Relaxed point defects in LaYSe3 (Pnma)

Each is one defect in a periodic cell, named by the atoms that it adds and removes. Nearby atoms may have rearranged, and its site needn't be the most stable one. Unless it was free, the lattice is the bulk crystal's, which may come from another functional.

One Se vacancy (La16Se47Y16, charge +2), relaxed in r2SCAN+rVV10:
79
Lattice="0 10.2217 -6.9564 0 10.2217 6.9564 15.5546 0 0" pbc="T T T"
Y 2.159 10.077 -6.473
Se 11.282 11.002 -6.303
Se 7.216 10.872 -5.359
Se 9.363 7.665 -5.182
Se 1.385 7.789 -5.159
La 12.537 12.963 -4.219
Y 9.67 10.177 -4.088
Se 3.355 11 -4.103
Se 5.493 7.671 -3.849
La 14.353 7.435 -3.708
Se 9.881 12.815 -3.136
Se 12.248 9.552 -2.952
Y 5.891 5.055 -2.866
Y 5.876 10.293 -2.911
La 1.256 12.964 -2.904
Se 12.19 15.958 -2.906
Se 12.13 5.696 -2.827
Y 5.908 15.267 -2.849
La 2.85 7.649 -2.539
Se 0.55 9.662 -1.972
Se 0.593 15.98 -1.851
Se 0.549 5.69 -1.83
Se 8.343 9.592 -1.653
Se 6.181 12.77 -1.708
Se 14.055 12.807 -1.703
Se 8.344 5.743 -1.616
Se 8.346 15.959 -1.59
La 10.649 7.683 -0.964
La 10.642 17.81 -0.881
Se 4.387 5.772 -0.575
Se 4.371 9.523 -0.623
Y 13.676 10.277 -0.614
Y 13.688 15.324 -0.56
Se 4.395 16.034 -0.584
Y 13.642 4.968 -0.541
La 8.917 2.547 -0.375
La 8.878 12.787 -0.362
Se 2.196 2.487 -0.337
Se 2.16 12.834 -0.168
Se 13.351 7.628 0.303
La 6.646 7.67 0.332
La 6.7 17.849 0.405
Se 13.335 17.965 0.432
Se 11.123 4.457 0.623
Y 1.89 5.124 0.575
Y 1.869 10.143 0.564
Se 11.161 10.926 0.563
Se 11.154 14.679 0.573
Y 1.904 15.514 0.665
La 4.934 2.632 0.915
La 4.895 12.806 0.958
Se 7.198 4.504 1.61
Se 7.209 10.872 1.584
Se 7.197 14.71 1.624
Se 1.514 7.631 1.673
Se 9.325 7.7 1.679
Se 15.025 4.232 1.843
Se 14.971 10.818 1.868
Se 14.982 14.721 1.882
La 12.68 12.796 2.505
Se 3.394 4.51 2.894
Y 9.598 5.243 2.865
Y 9.648 10.172 2.855
Se 3.386 10.866 2.871
Se 3.355 14.683 2.932
Y 9.639 15.366 2.889
La 14.444 7.603 3.055
Se 5.593 7.656 3.096
La 1.143 12.73 3.815
Se 10.044 12.754 3.843
Se 12.15 9.402 4.008
Y 5.944 10.271 4.034
La 2.914 7.624 4.288
Se 0.576 9.562 5.137
Se 14.023 12.743 5.177
Se 6.231 12.765 5.21
Se 8.397 9.576 5.344
Y 13.556 10.237 6.131
Se 4.499 9.46 6.317

One La vacancy (La15Se48Y16, charge -3), relaxed in r2SCAN+rVV10:
79
Lattice="0 10.2217 -6.9564 0 10.2217 6.9564 15.5546 0 0" pbc="T T T"
Se 11.036 10.792 -6.503
Y 1.866 10.16 -6.315
Se 7.237 10.854 -5.334
Se 9.3 7.688 -5.183
Se 15.028 10.786 -5.054
Y 9.815 10.232 -4.056
Se 3.375 10.932 -4.043
Se 5.486 7.655 -3.888
La 14.453 7.624 -3.845
La 0.907 12.778 -3.162
Se 10.132 12.778 -3.113
Y 5.868 5.039 -2.907
Se 12.224 5.697 -2.907
Y 5.925 10.256 -2.91
Y 5.927 15.294 -2.908
Se 12.168 9.332 -2.816
Se 12.171 16.225 -2.819
La 2.858 7.665 -2.525
Se 0.566 5.733 -1.837
Se 0.559 9.559 -1.843
Se 6.217 12.774 -1.778
Se 0.56 16.003 -1.838
Se 6.21 2.555 -1.712
Se 14.035 2.556 -1.74
Se 8.278 5.76 -1.672
Se 13.911 12.78 -1.746
Se 8.362 9.556 -1.631
Se 8.367 15.997 -1.63
La 10.66 7.514 -0.883
La 10.666 18.041 -0.881
Se 4.41 5.818 -0.6
Se 4.415 9.533 -0.599
Y 13.634 10.316 -0.638
Y 13.636 15.244 -0.638
Se 4.414 16.017 -0.599
Y 13.646 4.98 -0.454
Se 2.283 12.776 -0.458
La 8.942 12.781 -0.485
Se 2.288 2.556 -0.366
La 8.912 2.559 -0.345
La 6.674 17.876 0.348
La 6.678 7.675 0.351
Se 13.33 7.666 0.381
Se 13.335 17.892 0.383
Se 11.04 4.545 0.454
Y 1.866 5.173 0.639
Y 1.876 10.195 0.572
Se 11.143 10.931 0.599
Se 11.143 14.635 0.599
Y 1.877 15.357 0.574
La 4.912 12.777 0.881
La 4.919 2.556 0.98
Se 7.236 4.484 1.622
Se 7.211 10.872 1.606
Se 7.209 14.687 1.604
Se 1.61 17.847 1.749
Se 9.306 7.648 1.775
Se 1.611 7.706 1.751
Se 15.031 4.547 1.904
Se 14.998 10.861 1.856
Se 15.002 14.688 1.855
La 12.673 12.781 2.579
Se 3.375 4.403 2.914
Y 9.817 5.102 2.9
Y 9.679 10.16 2.867
Se 3.371 10.946 2.863
Se 3.37 14.604 2.867
Y 9.677 15.396 2.866
Se 5.489 7.675 3.072
La 14.451 7.714 3.11
Se 9.986 12.778 3.848
La 1.117 12.774 3.869
Se 12.225 9.638 4.049
Y 5.868 10.292 4.051
La 2.859 7.668 4.433
Se 0.568 9.609 5.12
Se 8.278 9.565 5.284
Se 4.41 9.511 6.358
Y 13.64 10.354 6.502

One Y vacancy (La16Se48Y15, charge -3), relaxed in r2SCAN+rVV10:
79
Lattice="0 10.2217 -6.9564 0 10.2217 6.9564 15.5546 0 0" pbc="T T T"
Se 11.145 10.931 -6.365
Se 7.264 10.852 -5.296
Se 14.872 10.826 -5.012
La 12.719 12.791 -4.425
Y 9.702 10.145 -4.064
Se 3.437 10.691 -3.999
La 14.519 7.687 -3.918
Se 5.65 7.652 -3.828
La 1.18 12.493 -3.265
Se 10.046 12.771 -3.081
Y 5.802 15.273 -2.95
Y 5.873 5.039 -2.874
Se 12.189 5.81 -2.896
Se 12.167 16.054 -2.898
Se 12.154 9.462 -2.844
Y 5.906 10.289 -2.837
La 2.89 7.744 -2.732
Se 0.574 5.781 -1.861
Se 0.571 9.563 -1.831
Se 14.061 12.789 -1.767
Se 0.562 16.052 -1.846
Se 6.23 2.55 -1.723
Se 13.946 2.578 -1.721
Se 6.257 12.806 -1.722
Se 8.348 5.732 -1.616
Se 8.38 9.564 -1.59
Se 8.309 15.984 -1.644
La 10.653 17.912 -0.967
La 10.657 7.62 -0.898
Se 4.39 5.894 -0.654
Y 13.705 5.086 -0.585
Y 13.663 10.299 -0.619
Y 13.69 15.283 -0.629
Se 4.387 16.046 -0.614
Se 4.438 9.552 -0.531
Se 2.228 12.788 -0.406
Se 2.105 2.481 -0.305
La 8.878 2.562 -0.333
La 8.899 12.79 -0.349
La 6.645 17.927 0.339
La 6.639 7.663 0.382
Se 13.304 7.692 0.395
Se 13.267 17.886 0.359
Se 11.142 4.452 0.582
Y 1.938 5.116 0.565
Y 1.898 10.148 0.618
Se 11.158 10.937 0.597
Se 11.157 14.641 0.587
Y 1.861 15.478 0.624
La 4.72 2.208 0.876
La 4.866 12.774 0.898
Se 7.177 4.43 1.611
Se 7.232 10.873 1.623
Se 7.214 14.677 1.623
Se 1.547 18.008 1.63
Se 9.35 17.882 1.704
Se 1.639 7.643 1.82
Se 9.319 7.668 1.765
Se 14.978 10.897 1.807
Se 15.007 4.491 1.855
Se 14.968 14.697 1.852
La 12.691 12.791 2.56
Se 3.39 4.211 2.824
Y 9.624 5.146 2.885
Y 9.691 10.179 2.887
Se 3.383 10.943 2.907
Se 3.38 14.639 2.875
Y 9.671 15.396 2.882
Se 5.424 7.669 3.089
La 14.491 7.74 3.139
Se 10.026 12.79 3.868
La 1.122 12.759 3.954
Se 12.184 9.576 4.097
Y 5.9 10.271 4.082
La 2.795 7.904 4.628
Se 0.485 9.669 4.971
Se 8.365 9.594 5.321
Se 4.512 9.596 6.402
Y 13.798 10.284 6.429

One Y vacancy (La16Se48Y15, charge -2, atomic moments summing to 0.7 μB), relaxed in r2SCAN+rVV10:
79
Lattice="0 10.2217 -6.9564 0 10.2217 6.9564 15.5546 0 0" pbc="T T T"
Se 11.143 10.942 -6.366
Se 7.261 10.846 -5.297
Se 14.885 10.823 -5.025
La 12.708 12.796 -4.411
Y 9.7 10.148 -4.067
Se 3.421 10.677 -4.019
La 14.501 7.688 -3.91
Se 5.646 7.651 -3.83
La 1.175 12.5 -3.258
Se 10.037 12.771 -3.089
Y 5.882 5.041 -2.874
Se 12.193 5.81 -2.898
Se 12.179 9.493 -2.855
Y 5.809 15.271 -2.949
Se 12.164 16.03 -2.902
Y 5.913 10.279 -2.84
La 2.904 7.732 -2.711
Se 0.579 5.786 -1.864
Se 0.567 9.552 -1.829
Se 14.069 12.787 -1.76
Se 0.565 16.059 -1.845
Se 6.227 2.551 -1.732
Se 13.955 2.582 -1.718
Se 6.247 12.797 -1.728
Se 8.352 5.735 -1.616
Se 8.384 9.564 -1.596
Se 8.309 15.982 -1.643
La 10.654 17.898 -0.973
La 10.659 7.626 -0.903
Y 13.704 5.085 -0.581
Se 4.391 5.877 -0.644
Y 13.663 10.306 -0.602
Y 13.688 15.281 -0.629
Se 4.393 16.051 -0.616
Se 4.435 9.545 -0.531
Se 2.225 12.783 -0.398
La 8.896 12.795 -0.354
Se 2.095 2.477 -0.283
La 8.873 2.565 -0.34
La 6.651 17.931 0.339
La 6.646 7.655 0.388
Se 13.311 7.695 0.392
Se 13.281 17.889 0.35
Se 11.143 4.454 0.579
Y 1.937 5.121 0.579
Y 1.91 10.14 0.623
Se 11.162 10.943 0.596
Se 11.16 14.646 0.584
Y 1.877 15.47 0.608
La 4.74 2.219 0.866
La 4.876 12.771 0.899
Se 7.172 4.433 1.602
Se 7.227 10.869 1.617
Se 7.213 14.68 1.619
Se 1.545 18.015 1.633
Se 9.355 17.885 1.7
Se 1.622 7.645 1.83
Se 9.325 7.668 1.76
Se 14.999 10.913 1.843
Se 15.005 4.476 1.86
Se 14.983 14.705 1.851
La 12.681 12.807 2.573
Se 3.392 4.195 2.833
Y 9.617 5.146 2.881
Y 9.685 10.178 2.885
Se 3.374 10.95 2.924
Se 3.38 14.649 2.873
Y 9.67 15.402 2.878
Se 5.421 7.667 3.09
La 14.469 7.695 3.138
Se 10.016 12.793 3.86
La 1.128 12.795 3.96
Se 12.189 9.568 4.082
Y 5.905 10.268 4.084
La 2.807 7.902 4.624
Se 0.458 9.665 4.952
Se 8.371 9.59 5.322
Se 4.502 9.598 6.404
Y 13.753 10.293 6.423

One interstitial Se atom (La16Se49Y16, charge -2), relaxed in r2SCAN+rVV10:
81
Lattice="0 10.2217 -6.9564 0 10.2217 6.9564 15.5546 0 0" pbc="T T T"
Y 1.923 10.126 -6.281
Se 11.197 10.892 -6.267
Se 7.244 10.782 -5.306
Se 1.407 7.639 -5.184
Se 14.995 10.822 -5.047
La 12.673 12.708 -4.325
Se 4.894 7.642 -4.233
Y 9.611 9.893 -3.972
Se 3.4 10.902 -3.989
La 14.345 7.634 -3.869
Se 7.833 7.639 -3.248
Se 10.002 12.65 -3.104
La 1.15 12.75 -3.067
Y 6.023 5.332 -2.855
Y 6.027 9.947 -2.858
Se 12.257 15.876 -2.949
Se 12.166 5.805 -2.78
Se 12.168 9.468 -2.78
Y 5.888 15.182 -2.77
La 2.743 7.639 -2.465
Se 0.522 5.719 -1.792
Se 0.526 9.564 -1.791
Se 0.6 15.934 -1.802
Se 6.183 2.64 -1.724
Se 14.035 2.556 -1.679
Se 6.179 12.638 -1.722
Se 14.039 12.725 -1.681
Se 8.385 15.886 -1.614
Se 8.477 9.925 -1.255
La 10.721 17.861 -1.326
Se 8.476 5.354 -1.25
La 10.57 7.639 -0.823
Se 4.436 5.839 -0.558
Se 4.431 9.445 -0.561
Y 13.658 5.037 -0.495
Y 13.659 10.242 -0.496
Y 13.656 15.214 -0.54
Se 4.438 16.005 -0.511
La 8.909 2.432 -0.335
Se 2.272 2.522 -0.319
Se 2.273 12.759 -0.32
La 8.905 12.838 -0.329
Se 13.323 17.86 0.248
La 6.698 7.649 0.5
Se 13.246 7.64 0.494
Y 1.927 5.137 0.63
Y 1.925 10.146 0.632
La 6.88 17.864 0.593
Se 11.194 4.315 0.658
Se 11.198 10.959 0.658
Se 11.193 14.611 0.693
Y 1.92 15.376 0.675
La 4.935 2.468 0.985
La 4.934 12.821 0.989
Se 9.811 17.863 1.322
Se 7.246 14.732 1.65
Se 7.172 4.381 1.73
Se 7.173 10.892 1.728
Se 1.585 7.64 1.797
Se 15.041 4.421 1.908
Se 9.384 7.643 1.933
Se 15.037 10.859 1.907
Se 14.993 14.677 1.913
La 12.667 12.793 2.636
Se 3.394 4.386 2.919
Y 9.639 5.022 2.889
Y 9.643 10.257 2.889
Se 3.393 10.899 2.917
Se 3.391 14.605 2.973
Y 9.607 15.611 2.984
Se 5.575 7.641 3.211
La 14.492 7.64 3.188
Se 9.989 12.854 3.843
La 1.148 12.751 3.895
Se 12.257 9.625 4.009
Y 5.883 10.32 4.187
La 2.916 7.639 4.478
Se 0.605 9.573 5.154
Se 8.383 9.613 5.34
Se 4.437 9.492 6.444
Y 13.658 10.284 6.416

One interstitial Se atom (La16Se49Y16, charge -1, atomic moments summing to 0.6 μB), relaxed in r2SCAN+rVV10:
81
Lattice="0 10.2217 -6.9564 0 10.2217 6.9564 15.5546 0 0" pbc="T T T"
Y 1.929 10.127 -6.293
Se 11.193 10.887 -6.27
Se 7.238 10.791 -5.309
Se 1.487 7.638 -5.138
Se 15.012 10.819 -5.039
Se 4.845 7.643 -4.304
La 12.688 12.714 -4.326
Y 9.621 9.994 -3.976
Se 3.393 10.94 -4.005
La 14.379 7.639 -3.843
Se 7.36 7.635 -3.244
Se 10.017 12.684 -3.092
La 1.149 12.768 -3.065
Y 5.923 5.208 -2.871
Y 5.931 10.068 -2.87
Se 12.249 15.922 -2.906
Se 12.176 5.802 -2.789
Se 12.177 9.48 -2.788
Y 5.908 15.208 -2.8
La 2.736 7.64 -2.387
Se 0.538 5.704 -1.792
Se 0.542 9.581 -1.793
Se 0.604 15.943 -1.802
Se 14.038 2.544 -1.682
Se 6.225 2.609 -1.723
Se 6.222 12.668 -1.723
Se 14.041 12.739 -1.68
Se 8.389 15.907 -1.596
Se 8.498 5.448 -1.313
Se 8.496 9.833 -1.32
La 10.725 17.862 -1.174
La 10.658 7.641 -0.783
Se 4.429 5.813 -0.554
Se 4.431 9.461 -0.554
Y 13.668 5.021 -0.505
Y 13.669 10.261 -0.505
Y 13.674 15.225 -0.53
Se 4.442 16.002 -0.54
Se 2.275 2.519 -0.329
La 8.93 2.47 -0.327
Se 2.276 12.759 -0.329
La 8.927 12.805 -0.323
Se 13.338 17.862 0.31
La 6.716 7.637 0.427
Se 13.319 7.641 0.473
La 6.83 17.863 0.51
Y 1.91 5.121 0.648
Y 1.913 10.158 0.649
Se 11.204 4.343 0.668
Se 11.205 10.937 0.668
Se 11.19 14.617 0.689
Y 1.925 15.372 0.661
La 4.935 2.503 0.967
La 4.936 12.779 0.965
Se 9.726 17.864 1.487
Se 7.235 14.72 1.644
Se 7.205 4.401 1.701
Se 7.209 10.884 1.701
Se 1.58 7.639 1.77
Se 15.032 4.419 1.917
Se 9.373 7.641 1.898
Se 15.029 10.855 1.917
Se 15.012 14.679 1.917
La 12.686 12.79 2.63
Se 3.403 4.405 2.924
Y 9.663 5.065 2.909
Y 9.665 10.214 2.911
Se 3.403 10.878 2.922
Se 3.389 14.561 2.951
Y 9.613 15.513 2.983
Se 5.586 7.64 3.161
La 14.492 7.643 3.194
La 1.146 12.731 3.892
Se 10.012 12.82 3.859
Se 12.249 9.582 4.054
Y 5.906 10.294 4.154
La 2.925 7.638 4.439
Se 0.609 9.566 5.154
Se 8.388 9.594 5.362
Se 4.442 9.493 6.413
Y 13.678 10.278 6.426

One interstitial La atom (La17Se48Y16, charge +3), relaxed in r2SCAN+rVV10:
81
Lattice="0 10.2217 -6.9564 0 10.2217 6.9564 15.5546 0 0" pbc="T T T"
Y 1.886 10.161 -6.291
Se 11.117 10.946 -6.258
Se 1.48 7.671 -5.176
Se 9.275 7.779 -5.239
Se 7.097 10.838 -5.232
Se 14.969 10.885 -4.99
La 12.677 12.761 -4.227
Se 3.302 10.916 -3.98
Y 9.585 10.177 -3.916
La 14.413 7.512 -3.815
Se 5.53 7.666 -3.771
La 1.078 12.777 -3
Se 9.975 12.779 -3.011
Y 5.859 5.045 -2.854
Se 12.141 9.391 -2.939
Se 12.09 5.506 -2.763
Y 5.796 10.278 -2.768
Y 5.803 15.276 -2.764
La 2.854 7.613 -2.541
Se 0.542 9.512 -1.862
Se 0.539 16.047 -1.862
Se 0.542 5.709 -1.821
Se 6.063 2.554 -1.658
Se 6.217 12.775 -1.666
La 11.36 2.54 -1.599
Se 8.368 5.559 -1.597
Se 8.261 9.486 -1.574
Se 8.267 16.071 -1.573
Se 13.918 12.781 -1.518
La 10.573 7.599 -0.935
La 10.573 17.973 -0.925
Y 13.663 10.148 -0.679
Y 13.659 15.413 -0.681
Se 4.354 5.759 -0.543
Se 4.334 9.472 -0.541
Se 4.334 16.077 -0.541
Y 13.778 5.119 -0.425
Se 2.146 2.552 -0.347
Se 2.156 12.777 -0.262
La 8.846 12.779 -0.22
La 8.43 2.561 -0.009
La 6.565 7.623 0.413
Se 13.186 7.637 0.449
Se 11.102 10.769 0.436
Se 11.1 14.79 0.44
La 6.565 17.925 0.419
Se 13.187 17.919 0.452
Y 1.854 10.123 0.591
Y 1.85 15.431 0.592
Se 11.123 4.362 0.706
Y 1.873 5.164 0.665
La 4.723 2.56 1.027
La 4.851 12.779 0.963
Se 7.109 10.777 1.599
Se 7.106 14.782 1.601
Se 7.098 4.497 1.726
Se 9.275 7.553 1.706
Se 1.479 7.658 1.775
Se 14.933 10.794 1.84
Se 14.931 14.764 1.842
Se 14.964 4.432 1.97
La 12.706 12.78 1.985
Y 9.593 10.033 2.757
Y 9.594 15.518 2.764
Se 3.345 10.878 2.898
Se 3.34 14.673 2.904
Se 3.3 4.422 2.98
Y 9.598 5.161 3.042
La 14.416 7.826 3.139
Se 9.721 12.776 3.077
Se 5.535 7.664 3.184
La 1.186 12.772 3.79
Se 12.139 5.964 4.019
Y 5.861 10.286 4.099
Se 12.095 9.831 4.187
La 2.856 7.714 4.409
Se 0.553 9.63 5.129
Se 14.101 12.779 5.184
Se 8.369 9.773 5.353
Se 4.358 9.565 6.41
Y 13.79 10.21 6.525

One interstitial La atom (La17Se48Y16, charge +2, atomic moments summing to 0.6 μB), loosely relaxed in r2SCAN+rVV10:
81
Lattice="0 10.2217 -6.9564 0 10.2217 6.9564 15.5546 0 0" pbc="T T T"
Y 1.888 10.172 -6.297
Se 11.132 10.937 -6.249
Se 1.483 7.674 -5.179
Se 9.282 7.778 -5.244
Se 7.097 10.814 -5.208
Se 14.976 10.889 -4.998
La 12.672 12.763 -4.251
Se 3.31 10.914 -3.984
Y 9.594 10.187 -3.934
La 14.41 7.511 -3.815
Se 5.523 7.661 -3.778
La 1.082 12.778 -3.016
Se 9.993 12.778 -2.991
Se 12.149 9.381 -2.928
Y 5.857 5.043 -2.849
Se 12.083 5.512 -2.781
Y 5.805 10.269 -2.763
Y 5.814 15.283 -2.762
La 2.853 7.617 -2.538
Se 0.538 9.508 -1.858
Se 0.534 16.051 -1.856
Se 0.541 5.71 -1.818
Se 6.067 2.553 -1.674
Se 14.097 2.559 -1.734
Se 6.218 12.775 -1.664
La 11.26 2.551 -1.647
Se 8.365 5.582 -1.611
Se 8.273 9.48 -1.576
Se 13.938 12.781 -1.565
Se 8.278 16.075 -1.575
La 10.586 7.595 -0.933
La 10.586 17.974 -0.926
Y 13.656 10.172 -0.666
Y 13.651 15.39 -0.668
Se 4.358 5.769 -0.54
Se 4.328 9.47 -0.535
Se 4.329 16.076 -0.538
Y 13.758 5.1 -0.43
Se 2.192 2.554 -0.349
Se 2.167 12.777 -0.277
La 8.852 12.779 -0.21
La 8.466 2.553 0.006
La 6.573 7.627 0.412
Se 13.21 7.641 0.438
Se 11.111 10.778 0.446
Se 11.109 14.781 0.449
La 6.575 17.92 0.415
Se 13.211 17.917 0.44
Y 1.847 10.128 0.598
Y 1.846 15.425 0.599
Se 11.14 4.378 0.718
Y 1.879 5.155 0.661
La 4.775 2.561 1.031
La 4.847 12.779 0.966
Se 7.088 10.754 1.586
Se 7.085 14.803 1.588
Se 7.1 4.519 1.75
Se 9.281 7.554 1.704
Se 1.482 7.655 1.775
Se 14.935 10.801 1.842
Se 14.935 14.755 1.841
Se 14.972 4.431 1.962
La 12.689 12.779 2.117
Y 9.583 10.034 2.752
Y 9.582 15.519 2.757
Se 3.335 10.886 2.903
Se 3.332 14.669 2.908
Se 3.309 4.424 2.978
Y 9.602 5.149 3.023
Se 9.648 12.777 3.01
La 14.411 7.825 3.14
Se 5.522 7.667 3.176
La 1.154 12.776 3.822
Se 12.146 5.97 4.028
Y 5.855 10.287 4.103
Se 12.086 9.826 4.172
La 2.853 7.708 4.415
Se 0.548 9.631 5.133
Se 8.362 9.748 5.34
Se 4.361 9.552 6.414
Y 13.766 10.233 6.52

One interstitial Y atom (La16Se48Y17, charge +3), relaxed in r2SCAN+rVV10:
81
Lattice="0 10.2217 -6.9564 0 10.2217 6.9564 15.5546 0 0" pbc="T T T"
Y 1.899 10.143 -6.331
Se 7.231 10.889 -5.365
Se 9.354 7.642 -5.098
Se 14.988 10.87 -5.117
La 12.729 12.822 -4.414
Y 9.668 10.218 -4.168
Se 3.381 10.892 -4.072
Se 5.589 7.652 -3.785
La 14.462 7.661 -3.836
La 1.156 12.758 -3.117
Se 12.199 5.762 -2.954
Se 12.208 9.564 -2.966
Se 10.126 12.724 -3.023
Y 5.888 5.005 -2.923
Y 5.892 10.304 -2.923
Y 5.802 15.232 -2.868
Se 12.153 15.914 -2.828
La 2.885 7.668 -2.57
Se 0.584 5.717 -1.894
Se 0.581 9.604 -1.892
Se 14.022 12.828 -1.757
Se 0.629 15.97 -1.846
Se 8.355 9.607 -1.662
Se 6.27 12.762 -1.725
Se 8.362 5.689 -1.643
Se 8.292 15.95 -1.556
La 10.586 7.682 -1.303
La 10.601 17.793 -0.809
Y 13.711 4.957 -0.695
Y 13.688 10.346 -0.673
Se 4.39 5.755 -0.637
Se 4.402 9.556 -0.624
Se 4.432 16.027 -0.558
Y 13.746 15.284 -0.517
Se 2.21 2.526 -0.37
La 8.876 2.649 -0.381
Se 2.252 12.774 -0.378
La 8.894 12.652 -0.332
Se 13.576 7.656 0.139
La 6.531 7.653 0.269
La 6.656 17.889 0.426
Se 13.293 17.877 0.389
Se 11.168 0.813 0.528
Se 11.17 14.569 0.54
Y 1.895 5.136 0.561
Y 1.897 10.172 0.564
Y 1.939 15.373 0.623
Se 11.176 4.699 0.718
Se 11.172 10.687 0.665
La 4.877 2.501 0.872
La 4.902 12.73 0.917
Se 7.144 4.45 1.593
Se 7.206 10.81 1.614
Se 7.226 14.624 1.605
Se 9.143 7.625 1.737
Se 1.771 7.653 1.72
Se 1.552 17.867 1.735
Se 14.989 4.536 1.85
Se 14.997 10.777 1.852
Se 15.024 14.651 1.867
Y 11.728 7.384 2.055
La 12.727 12.738 2.478
Y 9.659 15.291 2.829
Se 3.373 4.375 2.86
Se 3.388 10.881 2.889
Se 3.392 14.596 2.889
Y 9.418 4.964 3.027
Y 9.554 10.226 2.986
Se 5.576 7.634 3.092
La 14.877 7.675 3.185
La 1.152 12.738 3.836
Se 10.137 12.746 3.903
Se 12.174 9.346 4.023
Y 5.878 10.25 4.083
La 2.99 7.687 4.467
Se 0.608 9.584 5.108
Se 6.267 12.747 5.198
Se 13.98 12.692 5.15
Se 8.348 9.529 5.386
Se 4.436 9.545 6.408
Y 13.675 10.247 6.402

One interstitial Y atom (La16Se48Y17, charge +2, atomic moments summing to 0.6 μB), loosely relaxed in r2SCAN+rVV10:
81
Lattice="0 10.2217 -6.9564 0 10.2217 6.9564 15.5546 0 0" pbc="T T T"
Y 1.89 10.144 -6.331
Se 7.231 10.896 -5.36
Se 9.346 7.642 -5.106
Se 14.986 10.88 -5.113
La 12.722 12.814 -4.418
Y 9.668 10.218 -4.166
Se 3.386 10.899 -4.067
Se 5.58 7.653 -3.791
La 14.466 7.661 -3.821
La 1.145 12.755 -3.121
Se 12.196 5.754 -2.96
Se 12.203 9.568 -2.97
Se 10.112 12.729 -3.023
Y 5.883 5.007 -2.92
Y 5.89 10.302 -2.92
Y 5.797 15.245 -2.868
Se 12.143 15.916 -2.808
La 2.888 7.661 -2.551
Se 0.589 5.702 -1.901
Se 0.588 9.609 -1.898
Se 14.01 12.83 -1.755
Se 0.623 15.952 -1.826
Se 8.356 9.603 -1.662
Se 6.272 12.766 -1.728
Se 8.361 5.69 -1.646
Se 8.289 15.957 -1.558
La 10.594 7.674 -1.297
La 10.609 17.799 -0.821
Y 13.711 4.952 -0.696
Y 13.693 10.346 -0.676
Se 4.404 5.752 -0.627
Se 4.412 9.555 -0.618
Se 4.425 16.036 -0.563
Y 13.745 15.299 -0.528
Se 2.222 2.527 -0.377
La 8.883 2.656 -0.377
Se 2.266 12.772 -0.385
La 8.894 12.64 -0.33
Se 13.592 7.654 0.067
La 6.552 7.653 0.292
La 6.649 17.889 0.421
Se 13.269 17.874 0.429
Se 11.163 0.817 0.539
Se 11.161 14.556 0.544
Y 1.893 5.134 0.562
Y 1.898 10.17 0.565
Y 1.928 15.373 0.615
Se 11.183 4.692 0.714
Se 11.177 10.681 0.664
La 4.877 2.505 0.872
La 4.906 12.73 0.917
Se 7.154 4.453 1.603
Se 7.209 10.807 1.621
Se 7.228 14.618 1.609
Se 9.176 7.631 1.727
Se 1.785 7.652 1.671
Se 14.991 4.515 1.844
Se 15 10.796 1.843
Se 1.556 17.867 1.751
Se 15.022 14.641 1.867
Y 11.799 7.398 2.052
La 12.721 12.736 2.478
Y 9.66 15.292 2.826
Se 3.371 4.367 2.861
Se 3.387 10.887 2.89
Se 3.395 14.59 2.884
Y 9.441 4.988 3.028
Y 9.567 10.208 2.994
Se 5.551 7.637 3.09
La 14.859 7.686 3.191
La 1.145 12.739 3.837
Se 10.123 12.746 3.901
Se 12.166 9.36 4.055
Y 5.874 10.245 4.085
La 2.921 7.693 4.443
Se 0.607 9.605 5.137
Se 6.273 12.748 5.198
Se 13.972 12.688 5.151
Se 8.343 9.525 5.389
Se 4.433 9.542 6.404
Y 13.68 10.222 6.382

Se in place of one La atom (La15Se49Y16, charge +1), relaxed in r2SCAN+rVV10:
80
Lattice="0 10.2217 -6.9564 0 10.2217 6.9564 15.5546 0 0" pbc="T T T"
Y 1.705 10.215 -6.387
Se 11.127 11.01 -6.353
Se 7.197 10.858 -5.291
Se 1.593 7.709 -5.173
Se 9.302 7.687 -5.23
Se 14.896 10.782 -5.103
La 12.769 12.867 -4.342
Y 9.708 10.185 -4.083
Se 3.377 10.744 -3.974
La 14.403 7.739 -3.906
Se 3.235 14.281 -3.945
Se 5.483 7.669 -3.839
Se 10.045 12.792 -3.093
Y 5.852 5.038 -2.88
Se 12.167 5.842 -2.947
Se 12.175 9.572 -2.868
Y 5.813 15.247 -2.868
Se 12.155 15.985 -2.901
Y 6.02 10.22 -2.786
Se 1.743 12.179 -2.809
La 2.875 7.626 -2.477
Se 0.672 9.736 -1.885
Se 0.568 5.798 -1.842
Se 14.293 12.842 -1.82
Se 0.533 16.198 -1.802
Se 13.956 2.584 -1.736
Se 6.193 12.754 -1.722
Se 8.306 5.758 -1.628
Se 8.401 9.572 -1.577
Se 8.275 15.942 -1.623
La 10.684 7.657 -0.897
La 10.618 17.815 -0.94
Y 13.637 5.099 -0.625
Y 13.63 10.46 -0.63
Y 13.687 15.258 -0.635
Se 4.36 16.083 -0.607
Se 4.363 5.723 -0.539
Se 4.409 9.508 -0.548
Se 2.263 12.727 -0.514
Se 2.251 2.539 -0.407
La 8.908 2.619 -0.376
La 8.911 12.81 -0.374
Se 13.427 7.79 0.216
La 6.649 7.595 0.412
La 6.644 17.911 0.373
Se 13.248 17.881 0.361
Se 11.121 4.505 0.575
Se 11.148 10.959 0.614
Se 11.141 14.674 0.571
Y 1.852 15.493 0.553
Y 1.79 5.064 0.664
Y 1.89 10.079 0.712
La 4.907 2.485 0.858
La 4.977 12.716 0.95
Se 7.148 4.469 1.632
Se 7.204 10.83 1.644
Se 7.18 14.699 1.62
Se 14.881 4.628 1.827
Se 1.622 7.599 1.789
Se 9.316 7.673 1.751
Se 15.017 14.692 1.833
Se 14.995 10.894 1.85
La 12.664 12.843 2.559
Se 3.344 14.569 2.782
Y 9.626 5.162 2.88
Y 9.672 10.167 2.912
Se 3.361 10.93 2.915
Y 9.646 15.418 2.878
La 14.405 7.622 3.034
Se 5.426 7.627 3.121
Se 10.004 12.796 3.839
La 1.066 12.793 3.857
Se 12.152 9.477 4.058
Y 5.895 10.245 4.097
La 2.803 7.808 4.51
Se 0.503 9.7 5.063
Se 6.241 12.762 5.18
Se 8.324 9.56 5.352
Y 13.57 10.288 6.357
Se 4.374 9.635 6.479
